Relaxed point defects in WIr (Pmma)

Each is one defect in a periodic cell, named by the atoms that it adds and removes. Nearby atoms may have rearranged, and its site needn't be the most stable one. Unless it was free, the lattice is the bulk crystal's, which may come from another functional.

One interstitial H atom (HIr16W16), relaxed in r2SCAN with the lattice free:
33
Lattice="-0.008 -11.0736 9.6658 0.008 22.1472 -9.6658 -4.4512 16.6104 -14.4951" pbc="T T T"
H -4.44 33.218 -19.354
Ir -3.328 30.449 -17.793
W -3.317 23.529 -15.353
W -3.318 26.293 -15.358
Ir -3.336 19.375 -12.958
Ir -3.333 22.144 -12.959
Ir -3.336 24.913 -12.958
Ir -1.093 22.144 -11.254
W -3.294 12.489 -10.539
W -3.326 15.233 -10.523
W -3.326 17.982 -10.523
W -3.294 20.725 -10.539
W -1.111 17.992 -8.859
W -1.11 20.757 -8.854
Ir -3.319 11.071 -8.1
Ir -3.336 13.839 -8.128
Ir -3.334 16.607 -8.125
Ir -1.102 11.071 -6.421
Ir -1.1 13.839 -6.419
Ir -1.117 16.607 -6.446
W -3.326 6.921 -5.693
W -3.325 9.686 -5.688
W -1.142 6.953 -4.007
W -1.11 9.696 -4.023
W -1.11 12.445 -4.023
W -1.142 15.189 -4.007
Ir -3.343 5.534 -3.292
Ir -1.1 2.765 -1.588
Ir -1.103 5.534 -1.587
Ir -1.1 8.302 -1.588
W -1.118 1.384 0.812
W -1.119 4.149 0.807
Ir -1.108 -2.771 3.247
